Relaxed structures from a DFT study of an adlayer of CH3C on Ni(111)

They can include metastable forms and reference structures, such as a clean host or a free molecule. Learned potentials proposed many of the starting structures, and made any amorphous part.

A slab (C10H15Ni64, net moment 30.9 μB), relaxed in rev-vdW-DF2 with the first 32 atoms held:
89
Lattice="9.8909 0 0 -4.9455 8.5658 0 0 0 22.5" pbc="T T F"
Ni 0 0 6
Ni 2.473 0 6
Ni 4.946 0 6
Ni 7.418 0 6
Ni -1.236 2.141 6
Ni 1.236 2.141 6
Ni 3.709 2.141 6
Ni 6.182 2.141 6
Ni -2.473 4.283 6
Ni 0 4.283 6
Ni 2.473 4.283 6
Ni 4.946 4.283 6
Ni -3.709 6.424 6
Ni -1.236 6.424 6
Ni 1.236 6.424 6
Ni 3.709 6.424 6
Ni 0 1.428 8.019
Ni 2.473 1.428 8.019
Ni 4.946 1.428 8.019
Ni 7.418 1.428 8.019
Ni -1.236 3.569 8.019
Ni 1.236 3.569 8.019
Ni 3.709 3.569 8.019
Ni 6.182 3.569 8.019
Ni -2.473 5.71 8.019
Ni 0 5.71 8.019
Ni 2.473 5.71 8.019
Ni 4.946 5.71 8.019
Ni -3.709 7.852 8.019
Ni -1.236 7.852 8.019
Ni 1.236 7.852 8.019
Ni 3.709 7.852 8.019
Ni 1.241 0.716 10.029
Ni 3.716 0.708 10.025
Ni 6.195 0.714 10.043
Ni 8.661 0.709 10.031
Ni 2.486 2.849 10.033
Ni 7.419 2.85 10.025
Ni 0.005 2.859 10.033
Ni -1.236 4.987 10.042
Ni 1.246 4.992 10.036
Ni 3.719 4.991 10.009
Ni 6.189 4.994 10.043
Ni -2.463 7.13 10.033
Ni 0.006 7.135 10.027
Ni 2.48 7.133 10.028
Ni 4.953 7.129 10.04
Ni 4.957 2.853 10.051
Ni 1.251 2.167 12.018
Ni 2.521 8.528 12.011
Ni 0.011 0 12.111
Ni 4.96 0.003 12.088
Ni -1.192 2.125 12.079
Ni 3.709 2.109 12.096
Ni 2.494 4.248 12.099
Ni 0.031 4.285 12.13
Ni 4.961 4.307 12.092
Ni 7.413 4.267 12.107
Ni -3.667 6.429 12.115
Ni -1.208 6.411 12.099
Ni 1.243 6.441 12.097
Ni 3.7 6.423 12.102
Ni -2.475 8.557 12.099
Ni 6.197 2.123 12.238
C 4.869 1.363 13.316
C 7.547 2.865 13.302
C 3.712 4.993 13.259
C 0.027 5.731 13.281
C -3.7 7.862 13.285
C 4.745 1.266 14.796
C 7.696 2.887 14.784
C 3.712 4.983 14.751
C 0.033 5.784 14.772
C -3.705 7.896 14.775
H 1.296 0.371 15.139
H 3.789 0.796 15.078
H -1.201 3.266 15.07
H 3.216 4.076 15.138
H 4.745 5.004 15.143
H 0.447 6.744 15.126
H 5.564 0.659 15.222
H 7.595 1.87 15.2
H 0.645 4.971 15.198
H -0.991 5.688 15.173
H 3.177 5.861 15.151
H -2.849 7.336 15.19
H 5.259 7.452 15.175
H 4.787 2.263 15.268
H 6.931 3.529 15.257

A slab (C10H15Ni64, net moment 30.8 μB), relaxed in rev-vdW-DF2 with the first 32 atoms held:
89
Lattice="9.8909 0 0 -4.9455 8.5658 0 0 0 22.5" pbc="T T F"
Ni 0 0 6
Ni 2.473 0 6
Ni 4.946 0 6
Ni 7.418 0 6
Ni -1.236 2.141 6
Ni 1.236 2.141 6
Ni 3.709 2.141 6
Ni 6.182 2.141 6
Ni -2.473 4.283 6
Ni 0 4.283 6
Ni 2.473 4.283 6
Ni 4.946 4.283 6
Ni -3.709 6.424 6
Ni -1.236 6.424 6
Ni 1.236 6.424 6
Ni 3.709 6.424 6
Ni 0 1.428 8.019
Ni 2.473 1.428 8.019
Ni 4.946 1.428 8.019
Ni 7.418 1.428 8.019
Ni -1.236 3.569 8.019
Ni 1.236 3.569 8.019
Ni 3.709 3.569 8.019
Ni 6.182 3.569 8.019
Ni -2.473 5.71 8.019
Ni 0 5.71 8.019
Ni 2.473 5.71 8.019
Ni 4.946 5.71 8.019
Ni -3.709 7.852 8.019
Ni -1.236 7.852 8.019
Ni 1.236 7.852 8.019
Ni 3.709 7.852 8.019
Ni 1.248 0.707 10.039
Ni 3.716 0.712 10.035
Ni 6.187 0.711 10.025
Ni 8.662 0.707 10.025
Ni 0.007 2.856 10.03
Ni 2.478 2.858 10.009
Ni 4.946 2.853 10.035
Ni 7.43 2.856 10.044
Ni -1.234 4.993 10.023
Ni 1.245 5 10.044
Ni 3.722 4.99 10.049
Ni -2.466 7.131 10.034
Ni 0.005 7.13 10.043
Ni 2.484 7.13 10.038
Ni 4.952 7.131 10.01
Ni 6.19 4.991 10.052
Ni -1.201 2.098 12.013
Ni -2.431 8.553 12.009
Ni 0.008 0.016 12.096
Ni 4.952 0.008 12.105
Ni 7.422 0.016 12.096
Ni 1.226 2.128 12.09
Ni 3.696 2.124 12.108
Ni 6.194 2.14 12.085
Ni 0.02 4.282 12.076
Ni 2.484 4.298 12.094
Ni 4.973 4.262 12.117
Ni -1.239 6.423 12.107
Ni 1.27 6.439 12.131
Ni 3.734 6.403 12.106
Ni -3.696 6.452 12.095
Ni -2.454 4.272 12.234
C 2.445 2.865 13.256
C 6.138 3.488 13.32
C -1.121 5.03 13.304
C 4.957 7.158 13.262
C 1.249 7.888 13.28
C 2.39 2.85 14.748
C 6.046 3.356 14.8
C -0.964 5.064 14.785
C 4.984 7.172 14.754
C 1.275 7.947 14.772
H 6.676 0.325 15.115
H 2.744 1.883 15.146
H 5.182 2.733 15.083
H 1.355 3.001 15.098
H 0.006 5.502 15.065
H -3.873 7.282 15.125
H 4.393 8.018 15.146
H 6.954 2.876 15.207
H 3.013 3.654 15.176
H -1.007 4.044 15.206
H 4.561 6.24 15.167
H 1.862 7.113 15.194
H 0.252 7.896 15.185
H 5.939 4.339 15.289
H -1.763 5.661 15.26

A slab (C10H15Ni64, net moment 31 μB), relaxed in rev-vdW-DF2 with the first 32 atoms held:
89
Lattice="9.8909 0 0 -4.9455 8.5658 0 0 0 22.5" pbc="T T F"
Ni 0 0 6
Ni 2.473 0 6
Ni 4.946 0 6
Ni 7.418 0 6
Ni -1.236 2.141 6
Ni 1.236 2.141 6
Ni 3.709 2.141 6
Ni 6.182 2.141 6
Ni -2.473 4.283 6
Ni 0 4.283 6
Ni 2.473 4.283 6
Ni 4.946 4.283 6
Ni -3.709 6.424 6
Ni -1.236 6.424 6
Ni 1.236 6.424 6
Ni 3.709 6.424 6
Ni 0 1.428 8.019
Ni 2.473 1.428 8.019
Ni 4.946 1.428 8.019
Ni 7.418 1.428 8.019
Ni -1.236 3.569 8.019
Ni 1.236 3.569 8.019
Ni 3.709 3.569 8.019
Ni 6.182 3.569 8.019
Ni -2.473 5.71 8.019
Ni 0 5.71 8.019
Ni 2.473 5.71 8.019
Ni 4.946 5.71 8.019
Ni -3.709 7.852 8.019
Ni -1.236 7.852 8.019
Ni 1.236 7.852 8.019
Ni 3.709 7.852 8.019
Ni 1.247 0.707 10.038
Ni 3.719 0.708 10.045
Ni 6.191 0.716 10.038
Ni 8.661 0.716 10.048
Ni 0.001 2.85 10.044
Ni 2.479 2.846 10.03
Ni 4.955 2.848 10.042
Ni 7.428 2.847 10.022
Ni -1.234 4.991 10.026
Ni 1.239 4.992 10.024
Ni 3.715 4.995 10.029
Ni 6.184 4.989 10.041
Ni -2.467 7.134 10.008
Ni 0.003 7.138 10.035
Ni 2.482 7.135 10.028
Ni 4.956 7.141 10.032
Ni 0.038 4.316 12.006
Ni 3.748 6.433 12.022
Ni 4.971 0.003 12.113
Ni 1.238 2.131 12.099
Ni 3.709 2.124 12.107
Ni 6.197 2.148 12.109
Ni -2.463 4.285 12.065
Ni 2.47 4.283 12.091
Ni 4.92 4.285 12.127
Ni -1.229 6.395 12.089
Ni 1.251 6.4 12.103
Ni 6.17 6.409 12.089
Ni -2.438 8.549 12.105
Ni 2.467 8.526 12.11
Ni 4.935 8.559 12.107
Ni -1.226 2.137 12.232
C 0.093 1.381 13.316
C 7.355 2.935 13.302
C 3.67 3.546 13.28
C -2.47 7.099 13.254
C 1.241 7.81 13.283
C -2.44 7.039 14.745
C 0.237 1.339 14.799
C 7.248 3.069 14.781
C 3.607 3.561 14.771
C 1.258 7.792 14.775
H 1.204 0.897 15.085
H 2.569 3.419 15.114
H 6.393 3.705 15.057
H -1.975 6.099 15.086
H 5.756 0.146 15.19
H 0.194 2.356 15.225
H 4.221 2.752 15.204
H -1.73 3.531 15.196
H 3.967 4.525 15.173
H 0.688 6.93 15.161
H -3.462 7.081 15.161
H 2.292 7.708 15.152
H -1.858 7.878 15.164
H 9.325 0.741 15.264
H 7.119 2.086 15.267

A slab (C12H18Ni64, net moment 29.9 μB), relaxed in rev-vdW-DF2 with the first 32 atoms held:
94
Lattice="9.8909 0 0 -4.9455 8.5658 0 0 0 22.5" pbc="T T F"
Ni 0 0 6
Ni 2.473 0 6
Ni 4.946 0 6
Ni 7.418 0 6
Ni -1.236 2.141 6
Ni 1.236 2.141 6
Ni 3.709 2.141 6
Ni 6.182 2.141 6
Ni -2.473 4.283 6
Ni 0 4.283 6
Ni 2.473 4.283 6
Ni 4.946 4.283 6
Ni -3.709 6.424 6
Ni -1.236 6.424 6
Ni 1.236 6.424 6
Ni 3.709 6.424 6
Ni 0 1.428 8.019
Ni 2.473 1.428 8.019
Ni 4.946 1.428 8.019
Ni 7.418 1.428 8.019
Ni -1.236 3.569 8.019
Ni 1.236 3.569 8.019
Ni 3.709 3.569 8.019
Ni 6.182 3.569 8.019
Ni -2.473 5.71 8.019
Ni 0 5.71 8.019
Ni 2.473 5.71 8.019
Ni 4.946 5.71 8.019
Ni -3.709 7.852 8.019
Ni -1.236 7.852 8.019
Ni 1.236 7.852 8.019
Ni 3.709 7.852 8.019
Ni 3.713 0.716 10.03
Ni 6.19 0.709 10.018
Ni 8.667 0.707 10.037
Ni 0.01 2.856 10.046
Ni 2.47 2.853 10.023
Ni 4.945 2.852 10.033
Ni 7.432 2.854 10.037
Ni -1.236 4.99 10.022
Ni 1.241 4.998 10.039
Ni 3.726 4.987 10.044
Ni -2.47 7.138 10.021
Ni 0.005 7.133 10.035
Ni 2.486 7.13 10.03
Ni 4.953 7.14 10.018
Ni 1.239 0.715 10.062
Ni 6.192 4.989 10.053
Ni 6.197 2.132 12.049
Ni -2.414 8.549 12
Ni 4.946 0.011 12.098
Ni -1.212 2.105 12.068
Ni 3.707 2.13 12.107
Ni 0.018 4.317 12.092
Ni 2.487 4.309 12.062
Ni 4.988 4.252 12.145
Ni -3.684 6.438 12.072
Ni -1.241 6.442 12.078
Ni 1.268 6.439 12.121
Ni 3.731 6.39 12.079
Ni 2.455 8.56 12.086
Ni 1.251 2.146 12.235
Ni -2.444 4.272 12.234
Ni 4.957 8.541 12.223
C -0.074 1.452 13.348
C 2.567 2.956 13.299
C 6.18 3.442 13.317
C -1.139 5.082 13.302
C 4.962 7 13.293
C 1.228 7.882 13.278
C -0.218 1.515 14.826
C 2.647 3.111 14.779
C 6.157 3.21 14.788
C -1.016 5.226 14.779
C 4.97 6.822 14.772
C 1.238 7.931 14.769
H 4.852 5.759 15.034
H 6.641 0.304 15.127
H 5.324 2.547 15.068
H 7.092 2.723 15.114
H 3.467 3.792 15.057
H 0.025 5.445 15.066
H -1.652 6.051 15.149
H 8.747 1.015 15.155
H -0.253 2.558 15.179
H 1.714 3.541 15.178
H 1.809 7.088 15.195
H -3.975 7.184 15.214
H 4.142 7.373 15.247
H 0.212 7.891 15.172
H 0.629 1.021 15.334
H 2.817 2.141 15.28
H -1.327 4.31 15.306
H 6.059 4.15 15.359

A slab (C12H18Ni64, net moment 30.2 μB), relaxed in rev-vdW-DF2 with the first 32 atoms held:
94
Lattice="9.8909 0 0 -4.9455 8.5658 0 0 0 22.5" pbc="T T F"
Ni 0 0 6
Ni 2.473 0 6
Ni 4.946 0 6
Ni 7.418 0 6
Ni -1.236 2.141 6
Ni 1.236 2.141 6
Ni 3.709 2.141 6
Ni 6.182 2.141 6
Ni -2.473 4.283 6
Ni 0 4.283 6
Ni 2.473 4.283 6
Ni 4.946 4.283 6
Ni -3.709 6.424 6
Ni -1.236 6.424 6
Ni 1.236 6.424 6
Ni 3.709 6.424 6
Ni 0 1.428 8.019
Ni 2.473 1.428 8.019
Ni 4.946 1.428 8.019
Ni 7.418 1.428 8.019
Ni -1.236 3.569 8.019
Ni 1.236 3.569 8.019
Ni 3.709 3.569 8.019
Ni 6.182 3.569 8.019
Ni -2.473 5.71 8.019
Ni 0 5.71 8.019
Ni 2.473 5.71 8.019
Ni 4.946 5.71 8.019
Ni -3.709 7.852 8.019
Ni -1.236 7.852 8.019
Ni 1.236 7.852 8.019
Ni 3.709 7.852 8.019
Ni 1.24 0.707 10.049
Ni 3.722 0.705 10.021
Ni 6.183 0.71 10.04
Ni 8.664 0.708 10.039
Ni 2.474 2.85 10.032
Ni 4.949 2.847 10.028
Ni 0.003 2.856 10.029
Ni 7.425 2.854 10.04
Ni -1.239 4.991 10.021
Ni 1.242 4.998 10.031
Ni 3.719 4.991 10.035
Ni 6.191 4.992 10.048
Ni -2.467 7.135 10.029
Ni 2.484 7.136 10.026
Ni 4.953 7.143 10.021
Ni 0.005 7.138 10.05
Ni 2.485 4.275 12.014
Ni -1.211 2.112 12.078
Ni 3.69 2.147 12.089
Ni 1.241 2.152 12.104
Ni 6.21 2.158 12.078
Ni 0.041 4.295 12.091
Ni 4.945 4.257 12.102
Ni -3.698 6.432 12.071
Ni -1.239 6.404 12.075
Ni 1.273 6.413 12.101
Ni 3.724 6.388 12.091
Ni -2.441 8.55 12.071
Ni 2.457 8.561 12.075
Ni 4.96 -0.001 12.239
Ni -2.453 4.271 12.233
Ni -4.939 8.554 12.235
C 3.625 0.763 13.298
C 0.008 1.512 13.31
C 6.118 3.514 13.311
C -1.126 5.041 13.299
C 4.961 7.016 13.297
C 1.335 7.8 13.31
C 3.459 0.829 14.778
C -0.018 1.679 14.791
C 5.99 3.403 14.792
C -0.988 5.151 14.779
C 4.988 6.842 14.777
C 1.499 7.74 14.791
H 2.787 1.654 15.062
H 0.345 2.679 15.078
H 4.945 3.202 15.079
H 0.059 5.346 15.061
H 4.619 5.843 15.059
H 2.178 6.922 15.078
H 6.863 0.12 15.182
H 8.847 1.562 15.187
H 6.617 2.582 15.186
H -1.61 5.974 15.177
H -3.876 6.952 15.172
H -1.913 8.454 15.172
H 0.62 0.934 15.292
H 4.425 0.994 15.282
H -1.304 4.222 15.28
H 6.304 4.332 15.293
H 0.535 7.569 15.296
H 4.355 7.59 15.28

A slab (C12H18Ni64, net moment 30.6 μB), relaxed in rev-vdW-DF2 with the first 32 atoms held:
94
Lattice="9.8909 0 0 -4.9455 8.5658 0 0 0 22.5" pbc="T T F"
Ni 0 0 6
Ni 2.473 0 6
Ni 4.946 0 6
Ni 7.418 0 6
Ni -1.236 2.141 6
Ni 1.236 2.141 6
Ni 3.709 2.141 6
Ni 6.182 2.141 6
Ni -2.473 4.283 6
Ni 0 4.283 6
Ni 2.473 4.283 6
Ni 4.946 4.283 6
Ni -3.709 6.424 6
Ni -1.236 6.424 6
Ni 1.236 6.424 6
Ni 3.709 6.424 6
Ni 0 1.428 8.019
Ni 2.473 1.428 8.019
Ni 4.946 1.428 8.019
Ni 7.418 1.428 8.019
Ni -1.236 3.569 8.019
Ni 1.236 3.569 8.019
Ni 3.709 3.569 8.019
Ni 6.182 3.569 8.019
Ni -2.473 5.71 8.019
Ni 0 5.71 8.019
Ni 2.473 5.71 8.019
Ni 4.946 5.71 8.019
Ni -3.709 7.852 8.019
Ni -1.236 7.852 8.019
Ni 1.236 7.852 8.019
Ni 3.709 7.852 8.019
Ni 1.242 0.711 10.044
Ni 3.711 0.71 10.043
Ni 6.182 0.716 10.024
Ni 8.664 0.716 10.025
Ni 4.946 2.849 10.02
Ni 0.011 2.85 10.021
Ni 7.424 2.877 10.038
Ni 1.236 4.983 10.021
Ni 3.72 4.982 10.021
Ni -0.005 7.133 10.015
Ni 2.478 7.138 10.02
Ni 4.961 7.133 10.016
Ni 2.478 2.842 10.058
Ni -1.231 5.003 10.062
Ni 6.185 5.002 10.063
Ni -2.469 7.132 10.064
Ni 7.43 0.007 11.995
Ni 2.484 4.303 11.999
Ni 1.283 6.392 12.048
Ni 3.685 6.388 12.044
Ni 2.484 0.028 12.082
Ni 6.229 2.129 12.057
Ni 8.632 2.131 12.058
Ni -2.457 4.331 12.147
Ni 0.029 4.258 12.103
Ni 4.939 4.252 12.109
Ni 0.049 8.552 12.083
Ni 4.916 8.55 12.086
Ni 1.227 2.134 12.224
Ni 3.738 2.134 12.225
Ni -1.188 6.446 12.234
Ni 6.155 6.442 12.234
C 2.479 1.356 13.349
C 5.096 2.849 13.298
C -0.127 2.861 13.295
C 0.199 7.173 13.288
C 4.768 7.168 13.287
C -2.461 5.729 13.371
C 2.478 1.203 14.827
C -0.304 2.871 14.774
C 5.279 2.852 14.776
C 0.465 7.237 14.753
C 4.498 7.211 14.753
C -2.461 5.749 14.859
H 6.295 3.182 15.041
H -1.297 3.26 15.044
H 3.61 7.831 14.96
H 1.293 7.937 14.959
H 0.755 6.247 15.147
H 4.301 6.198 15.147
H 3.357 0.633 15.171
H 1.577 0.671 15.17
H -0.235 1.849 15.184
H 5.15 1.838 15.19
H -2.492 6.789 15.226
H 2.498 2.184 15.332
H 0.461 3.492 15.273
H 4.553 3.519 15.277
H 6.551 5.232 15.274
H -1.555 5.282 15.275
H -0.416 7.578 15.323
H 5.345 7.63 15.321

A slab (C12H18Ni64, net moment 30.2 μB), relaxed in rev-vdW-DF2 with the first 32 atoms held:
94
Lattice="9.8909 0 0 -4.9455 8.5658 0 0 0 22.5" pbc="T T F"
Ni 0 0 6
Ni 2.473 0 6
Ni 4.946 0 6
Ni 7.418 0 6
Ni -1.236 2.141 6
Ni 1.236 2.141 6
Ni 3.709 2.141 6
Ni 6.182 2.141 6
Ni -2.473 4.283 6
Ni 0 4.283 6
Ni 2.473 4.283 6
Ni 4.946 4.283 6
Ni -3.709 6.424 6
Ni -1.236 6.424 6
Ni 1.236 6.424 6
Ni 3.709 6.424 6
Ni 0 1.428 8.019
Ni 2.473 1.428 8.019
Ni 4.946 1.428 8.019
Ni 7.418 1.428 8.019
Ni -1.236 3.569 8.019
Ni 1.236 3.569 8.019
Ni 3.709 3.569 8.019
Ni 6.182 3.569 8.019
Ni -2.473 5.71 8.019
Ni 0 5.71 8.019
Ni 2.473 5.71 8.019
Ni 4.946 5.71 8.019
Ni -3.709 7.852 8.019
Ni -1.236 7.852 8.019
Ni 1.236 7.852 8.019
Ni 3.709 7.852 8.019
Ni 1.247 0.727 10.05
Ni 3.716 0.705 10.027
Ni 6.181 0.712 10.04
Ni 8.661 0.71 10.018
Ni 2.467 2.84 10.05
Ni 4.944 2.849 10.031
Ni 7.427 2.851 10.024
Ni -1.225 4.993 10.025
Ni 1.237 4.995 10.037
Ni 3.716 4.989 10.017
Ni 6.194 4.991 10.035
Ni -2.47 7.139 10.037
Ni 0.002 7.136 10.044
Ni 2.48 7.132 10.024
Ni 4.956 7.136 10.021
Ni 0.004 2.861 10.062
Ni 6.198 2.175 12.006
Ni 2.5 4.274 12.036
Ni 3.728 2.137 12.099
Ni 8.626 2.103 12.097
Ni 7.432 4.246 12.09
Ni 4.957 4.263 12.103
Ni -1.263 6.421 12.075
Ni 1.275 6.444 12.091
Ni 3.74 6.405 12.079
Ni 6.173 6.419 12.107
Ni -4.926 8.549 12.056
Ni -2.47 8.554 12.085
Ni 2.484 8.554 12.081
Ni 0.015 4.327 12.248
Ni 0.018 8.564 12.227
Ni 1.182 2.168 12.32
C 3.631 0.742 13.3
C -0.163 1.271 13.315
C -1.351 5.061 13.301
C 4.941 5.685 13.274
C 1.342 7.819 13.311
C 1.39 3.732 13.358
C 3.525 0.775 14.786
C -0.358 1.131 14.786
C 1.615 3.898 14.821
C -1.5 5.154 14.78
C 4.908 5.686 14.765
C 1.469 7.777 14.794
H 8.919 0.244 15.004
H 2.604 1.286 15.104
H 2.593 3.482 15.114
H 1.615 4.966 15.091
H 3.873 5.588 15.134
H -2.288 5.874 15.05
H 2.373 7.224 15.1
H 6.483 0.23 15.213
H 4.38 1.312 15.234
H -0.879 2.008 15.211
H -1.77 4.176 15.218
H 5.486 4.84 15.175
H 5.326 6.623 15.174
H -1.442 8.32 15.204
H 0.602 1.011 15.316
H -0.563 5.487 15.257
H 0.598 7.286 15.261
H 0.837 3.402 15.425

A slab (C14H21Ni64, net moment 29.2 μB), relaxed in rev-vdW-DF2 with the first 32 atoms held:
99
Lattice="9.8909 0 0 -4.9455 8.5658 0 0 0 22.5" pbc="T T F"
Ni 0 0 6
Ni 2.473 0 6
Ni 4.946 0 6
Ni 7.418 0 6
Ni -1.236 2.141 6
Ni 1.236 2.141 6
Ni 3.709 2.141 6
Ni 6.182 2.141 6
Ni -2.473 4.283 6
Ni 0 4.283 6
Ni 2.473 4.283 6
Ni 4.946 4.283 6
Ni -3.709 6.424 6
Ni -1.236 6.424 6
Ni 1.236 6.424 6
Ni 3.709 6.424 6
Ni 0 1.428 8.019
Ni 2.473 1.428 8.019
Ni 4.946 1.428 8.019
Ni 7.418 1.428 8.019
Ni -1.236 3.569 8.019
Ni 1.236 3.569 8.019
Ni 3.709 3.569 8.019
Ni 6.182 3.569 8.019
Ni -2.473 5.71 8.019
Ni 0 5.71 8.019
Ni 2.473 5.71 8.019
Ni 4.946 5.71 8.019
Ni -3.709 7.852 8.019
Ni -1.236 7.852 8.019
Ni 1.236 7.852 8.019
Ni 3.709 7.852 8.019
Ni 3.715 0.705 10.02
Ni 6.181 0.704 10.031
Ni 8.663 0.71 10.029
Ni 2.465 2.84 10.05
Ni 4.936 2.843 10.028
Ni 7.422 2.856 10.03
Ni -1.231 4.985 10.043
Ni 1.24 4.997 10.037
Ni 3.728 4.995 10.013
Ni 6.194 4.988 10.041
Ni -2.467 7.138 10.02
Ni 0.004 7.133 10.046
Ni 2.485 7.131 10.028
Ni 4.958 7.146 10.015
Ni 1.23 0.73 10.067
Ni 0.005 2.867 10.059
Ni 2.533 4.289 12.012
Ni -2.476 8.552 12.041
Ni 3.691 2.115 12.115
Ni 6.194 2.139 12.052
Ni 8.649 2.106 12.052
Ni 4.954 4.247 12.089
Ni -3.684 6.413 12.056
Ni -1.249 6.412 12.062
Ni 1.279 6.445 12.109
Ni 3.741 6.38 12.073
Ni 2.463 8.561 12.069
Ni 7.425 4.253 12.23
Ni 4.949 8.522 12.21
Ni -0.004 8.562 12.219
Ni 1.191 2.177 12.329
Ni 0.044 4.328 12.263
C 3.59 0.7 13.296
C 6.106 3.475 13.301
C -1.256 5.109 13.35
C 4.979 6.99 13.286
C 1.316 7.843 13.309
C -0.183 1.383 13.353
C 1.453 3.749 13.356
C 3.388 0.653 14.772
C -0.458 1.462 14.812
C 5.972 3.308 14.775
C 1.761 3.947 14.803
C -1.28 5.3 14.823
C 5.038 6.817 14.762
C 1.436 7.84 14.791
H 4.933 3.064 15.047
H 1.909 5.018 15.017
H 4.943 5.756 15.036
H 8.594 0.805 15.086
H 2.469 1.187 15.06
H -0.739 2.486 15.105
H 6.622 2.496 15.145
H 2.697 3.43 15.071
H -2.139 5.92 15.132
H 2.268 7.2 15.128
H -1.652 8.175 15.12
H 6.555 0.294 15.178
H -0.36 5.788 15.178
H -3.903 7.203 15.173
H 4.231 1.107 15.32
H 6.251 4.222 15.321
H 4.227 7.362 15.27
H 0.517 7.472 15.274
H 0.412 1.162 15.422
H -1.362 4.339 15.36
H 0.969 3.577 15.473

A slab (C14H21Ni64, net moment 29.1 μB), relaxed in rev-vdW-DF2 with the first 32 atoms held:
99
Lattice="9.8909 0 0 -4.9455 8.5658 0 0 0 22.5" pbc="T T F"
Ni 0 0 6
Ni 2.473 0 6
Ni 4.946 0 6
Ni 7.418 0 6
Ni -1.236 2.141 6
Ni 1.236 2.141 6
Ni 3.709 2.141 6
Ni 6.182 2.141 6
Ni -2.473 4.283 6
Ni 0 4.283 6
Ni 2.473 4.283 6
Ni 4.946 4.283 6
Ni -3.709 6.424 6
Ni -1.236 6.424 6
Ni 1.236 6.424 6
Ni 3.709 6.424 6
Ni 0 1.428 8.019
Ni 2.473 1.428 8.019
Ni 4.946 1.428 8.019
Ni 7.418 1.428 8.019
Ni -1.236 3.569 8.019
Ni 1.236 3.569 8.019
Ni 3.709 3.569 8.019
Ni 6.182 3.569 8.019
Ni -2.473 5.71 8.019
Ni 0 5.71 8.019
Ni 2.473 5.71 8.019
Ni 4.946 5.71 8.019
Ni -3.709 7.852 8.019
Ni -1.236 7.852 8.019
Ni 1.236 7.852 8.019
Ni 3.709 7.852 8.019
Ni 1.232 0.707 10.043
Ni 3.719 0.698 10.014
Ni 6.182 0.709 10.03
Ni 8.663 0.71 10.03
Ni 2.47 2.839 10.012
Ni 4.943 2.848 10.029
Ni 0.003 2.87 10.029
Ni 7.42 2.86 10.031
Ni -1.238 4.997 10.019
Ni 1.237 5.01 10.05
Ni 3.718 4.993 10.037
Ni 6.184 4.995 10.043
Ni -2.468 7.134 10.02
Ni 4.942 7.139 10.042
Ni 0.027 7.136 10.067
Ni 2.488 7.128 10.057
Ni 2.475 4.227 12.011
Ni -1.224 6.433 12.043
Ni 7.408 0.023 12.051
Ni -1.225 2.134 12.05
Ni 1.222 2.149 12.092
Ni 3.671 2.135 12.068
Ni 6.204 2.155 12.073
Ni 4.964 4.236 12.11
Ni 0.009 4.308 12.116
Ni -3.688 6.436 12.057
Ni -2.469 8.549 12.056
Ni 4.931 0.02 12.209
Ni 9.882 0.007 12.232
Ni -2.451 4.292 12.216
Ni 1.318 6.442 12.327
Ni 3.752 6.368 12.26
C 3.592 0.761 13.284
C -0.027 1.54 13.301
C 6.159 3.511 13.309
C -1.163 5.105 13.296
C 5.087 7.096 13.347
C 2.545 5.433 13.354
C 1.308 8.025 13.352
C 3.414 0.807 14.761
C -0.107 1.733 14.776
C 6.101 3.408 14.792
C 2.568 5.062 14.8
C -1.097 5.306 14.771
C 5.261 7.024 14.821
C 1.518 8.227 14.811
H 2.56 1.445 15.033
H 0.161 2.767 15.049
H 3.449 4.437 15.019
H 6.326 0.719 15.081
H 8.763 1.535 15.149
H 5.13 3.011 15.129
H 1.676 4.468 15.056
H -0.158 5.806 15.055
H -1.933 5.938 15.117
H -3.662 7.455 15.129
H 2.541 7.945 15.104
H 6.896 2.744 15.176
H 5.219 5.984 15.179
H -1.699 8.361 15.174
H 0.576 1.06 15.318
H 4.303 1.214 15.266
H -1.155 4.353 15.322
H 6.247 4.387 15.275
H 0.815 7.633 15.422
H 4.47 7.58 15.355
H 2.598 5.933 15.475
